Relaxed structures: Cd3Sr on amorphous SiO2

The learned potential PET-MAD made the oxide and the electrode by melting and quenching. DFT then relaxed the atoms toward forces of 0.1 eV/Å.

A periodic stack of oxide and electrode (Cd30O68Si34Sr10), relaxed in r2SCAN:
142
Lattice="10.5 0 0 0 10.5 0 0 0 26.2287" pbc="T T T"
O 7.032 7.248 0.154
O 5.426 5.09 0.369
Si 3.522 8.169 0.447
Si 5.208 3.537 0.765
O 6.699 2.906 0.905
O 9.361 3.665 0.92
Si 0.265 4.495 1.034
Si 5.971 6.449 1.071
O 7.316 9.706 1.114
O 4.695 7.421 1.276
O 2.856 9.244 1.445
O 1.542 3.592 1.457
Si 8.126 2.935 1.695
O 8.574 1.406 1.941
O 2.578 1.305 2.049
O 4.219 3.438 2.06
O 0.026 5.618 2.181
Si 2.703 2.888 2.325
O 6.739 6.041 2.443
Si 8.021 10.447 2.35
Si 2.629 10.298 2.628
O 9.245 9.514 2.817
O 7.804 3.683 3.102
O 1.261 9.922 3.381
O 6.966 0.128 3.562
Si 7.394 5.158 3.638
Si 10.336 6.038 3.73
O 3.798 10.277 3.748
Si 10.434 9.159 3.836
O 2.45 3.216 3.898
O 0.188 7.592 3.894
O 8.786 5.807 4.182
O 4.856 7.299 4.456
O 0.941 5.268 4.638
O 0.085 1.692 4.756
O 6.246 5.029 4.8
Si 2.174 4.325 5.05
Si 6.754 0.135 5.162
Si 3.917 0.133 5.323
Si 4.967 5.89 5.301
O 10.004 9.673 5.336
O 3.575 5.067 5.395
O 5.352 0.896 5.511
Si 9.657 0.712 5.725
O 6.577 9.081 5.662
O 8.062 0.884 5.824
O 2.615 0.954 5.815
Si 5.216 8.199 5.803
Si 1.273 1.823 5.916
O 4.009 9.227 6.145
O 1.627 3.365 6.291
O 5.295 6.784 6.708
O 0.171 1.132 7.026
Sr 0.262 9.503 8.667
Sr 0.228 3.414 8.81
Cd 9.179 6.465 9.202
Sr 5.384 6.401 9.395
Cd 1.622 6.459 9.369
Cd 7.743 9.009 10.078
Cd 3.063 8.983 10.326
Cd 7.803 3.882 10.373
Cd 3.043 3.899 10.568
Cd 1.706 1.223 11.134
Cd 9.189 1.266 11.09
Sr 5.373 1.406 11.548
Cd 5.423 8.545 12.003
Cd 0.139 9.14 12.014
Cd 0.193 3.702 12.091
Cd 5.424 4.577 12.284
Sr 8.371 6.456 12.531
Sr 2.496 6.446 12.753
Cd 7.898 10.095 12.995
Cd 2.886 10.043 13.191
Cd 8.066 2.936 13.372
Cd 2.752 2.867 13.476
Cd 5.497 6.787 14.314
Cd 0.093 7.805 14.555
Cd 5.461 10.025 14.599
Sr 0.016 0.813 14.69
Cd 0.006 4.854 14.668
Cd 7.844 8.516 15.491
Sr 5.519 3.614 15.571
Cd 3.323 1.048 15.871
Cd 2.79 8.537 15.894
Cd 8.954 3.163 16.478
Cd 1.561 3.269 16.539
Cd 7.433 0.734 16.637
Cd 5.281 7.242 17.081
Cd 7.46 5.268 17.733
Cd 3.337 5.266 17.829
Cd 4.962 10.026 17.754
O 9.017 6.666 18.771
Sr 7.811 8.688 18.967
Si 0.761 8.868 19.162
Sr 5.056 2.474 19.387
O 0.936 2.121 19.685
O 0.213 4.787 19.8
Si 10.078 6.303 19.893
O 1.916 10.008 19.868
O 0.826 7.352 19.981
O 9.869 9.39 20.253
Si 0.251 3.359 20.505
Si 1.642 0.916 20.559
O 9.244 2.895 20.848
O 2.975 1.773 21.163
O 9.186 6.31 21.317
O 6.687 2.599 21.383
O 3.801 6.938 21.589
O 8.447 0.458 21.689
Si 8.242 2.035 21.73
O 6.659 7.333 21.667
Si 9.856 10.106 21.689
O 0.626 0.618 21.827
O 1.099 3.466 21.923
O 3.59 4.321 21.977
Si 2.619 3.02 22.205
Si 7.905 6.397 22.257
Si 5.173 7.463 22.354
O 7.177 4.985 22.545
Si 3.579 5.767 22.748
Si 6.798 3.473 22.831
O 4.978 8.968 22.896
O 9.803 9.166 22.985
O 8.132 2.629 23.268
O 4.954 6.29 23.527
O 2.959 2.499 23.701
O 5.509 3.254 23.73
O 8.403 7.029 23.664
O 2.37 5.742 23.824
Si 9.557 8.072 24.128
O 4.84 0.723 24.199
Si 4.408 2.252 24.379
O 0.462 7.366 24.427
Si 5.108 9.648 24.356
O 6.61 9.406 24.868
Si 1.498 6.334 25.072
O 4.074 8.983 25.396
O 9.026 8.739 25.514
O 0.661 5.177 25.849
O 4.358 2.687 25.918
Si 7.501 8.762 26.044
O 2.447 7.08 26.154

A periodic stack of oxide and electrode (Cd30O68Si34Sr10), relaxed in r2SCAN:
142
Lattice="10.5 0 0 0 10.5 0 0 0 27.2087" pbc="T T T"
O 5.386 2.015 0.064
O 8.479 8.949 0.67
Si 9.895 8.161 0.789
Si 6.987 9.435 1.025
O 3.287 0.885 1.072
O 6.803 0.466 1.645
Si 5.989 1.863 1.552
O 10.103 6.766 1.647
O 0.302 9.205 1.594
O 6.637 3.283 2.109
O 6.56 8.317 2.09
O 1.181 0.941 2.348
O 2.208 6.561 2.32
O 4.395 4.924 2.454
Si 2.781 1.286 2.595
O 4.699 2.151 2.648
Si 0.658 6.217 2.773
Si 0.247 10.246 2.799
Si 5.294 3.694 3.008
O 0.564 4.615 3.029
Si 3.57 6.178 3.129
O 9.277 0.31 3.286
O 2.375 2.73 3.329
O 4.596 7.397 3.382
Si 6.117 7.925 3.558
O 3.328 0.165 3.682
Si 1.014 3.371 3.982
O 0.854 9.525 4.118
O 0.291 6.877 4.22
O 10.148 2.538 4.291
O 7.059 6.821 4.323
O 6.294 9.262 4.474
Si 9.196 1.259 4.627
O 5.559 3.957 4.561
O 3.035 5.788 4.587
O 7.647 1.621 5.037
Si 3.631 0.123 5.273
O 4.78 1.288 5.446
O 1.559 3.807 5.476
Si 0.741 9.937 5.672
O 9.956 0.432 5.84
Si 0.132 6.986 5.817
Si 2.502 5.057 5.904
Si 7.425 6.678 5.92
O 2.156 0.219 6.047
Si 6.316 1.501 6.023
O 4.32 9.311 6.009
Si 5.96 9.248 6.074
Si 5.498 4.242 6.171
O 9.053 6.626 6.158
O 0.489 8.491 6.418
O 6.602 5.396 6.492
O 3.929 4.567 6.598
O 1.372 6.118 6.563
O 6.732 7.965 6.698
O 6.554 0.081 6.827
O 6.123 2.886 6.853
Sr 1.829 2.098 8.873
Sr 1.673 7.466 8.957
Cd 10.327 4.708 9.907
Cd 3.548 4.822 9.96
Sr 7.103 9.63 9.966
Sr 6.927 4.719 10.38
Cd 3.586 10.022 10.37
Cd 0.38 10.119 10.432
Cd 9.176 2.027 10.498
Cd 4.423 7.315 11.28
Cd 9.472 7.096 11.433
Cd 3.912 2.575 11.819
Cd 6.918 1.868 12.248
Cd 1.335 1.514 12.412
Cd 1.659 8.37 12.356
Cd 6.908 7.319 12.773
Cd 5.465 9.915 12.896
Sr 1.584 5.04 12.983
Cd 5 4.791 13.38
Sr 9.107 10.027 13.621
Cd 7.806 4.186 13.765
Cd 2.884 10.21 14.23
Cd 3.918 7.315 14.267
Cd 9.215 6.629 14.425
Cd 10.043 2.792 14.575
Cd 2.298 2.477 15.205
Cd 1.054 8.027 15.184
Sr 5.463 1.896 15.31
Cd 6.129 9.067 15.587
Cd 6.456 6.148 15.735
Cd 0.761 0.214 16.345
Cd 3.787 4.759 16.422
Cd 8.685 1.692 16.746
Cd 9.135 4.683 16.878
Cd 1.194 6.077 17.308
Sr 8.982 8.477 17.662
Sr 3.313 8.775 17.654
Cd 6.439 3.782 17.795
Cd 6.406 0.478 18.153
Sr 1.37 2.727 18.463
O 8.294 10.11 19.482
Si 0.856 9.416 19.733
O 0.98 0.616 20.156
O 2.448 8.993 20.335
O 7.716 7.843 20.553
Si 8.586 9.273 20.788
O 5.047 8.458 20.92
O 10.206 8.946 20.895
O 3.312 6.575 20.961
O 5.863 5.943 21.117
Si 6.344 7.498 21.321
Si 3.456 8.172 21.277
O 1.582 2.757 21.36
Si 1.095 1.204 21.645
O 3.811 4.121 21.609
Si 4.391 5.624 21.726
O 8.076 9.784 22.279
Si 2.43 3.733 22.365
O 2.052 0.402 22.731
O 10.307 1.092 22.68
O 1.558 5.04 22.803
O 6.621 7.735 22.912
O 3.207 8.323 22.884
O 4.448 6.06 23.304
Si 7.428 8.995 23.535
O 2.783 2.94 23.722
Si 0.798 0.386 23.824
Si 3.694 7.296 24.056
Si 1.26 5.625 24.308
O -0.001 6.653 24.257
O 0.462 9.414 24.386
O 6.369 9.888 24.4
O 8.564 8.439 24.557
O 2.471 6.57 24.839
Si 10.106 8.111 24.893
O 1.003 1.484 25.018
Si 1.933 2.829 25.1
O 1.138 4.265 25.244
O 4.53 8.138 25.151
Si 5.271 9.525 25.543
O 4.172 0.209 25.799
O 2.982 2.579 26.299
O 10.363 7.928 26.482
Si 3.919 1.398 26.882
O 6.049 9.321 26.945
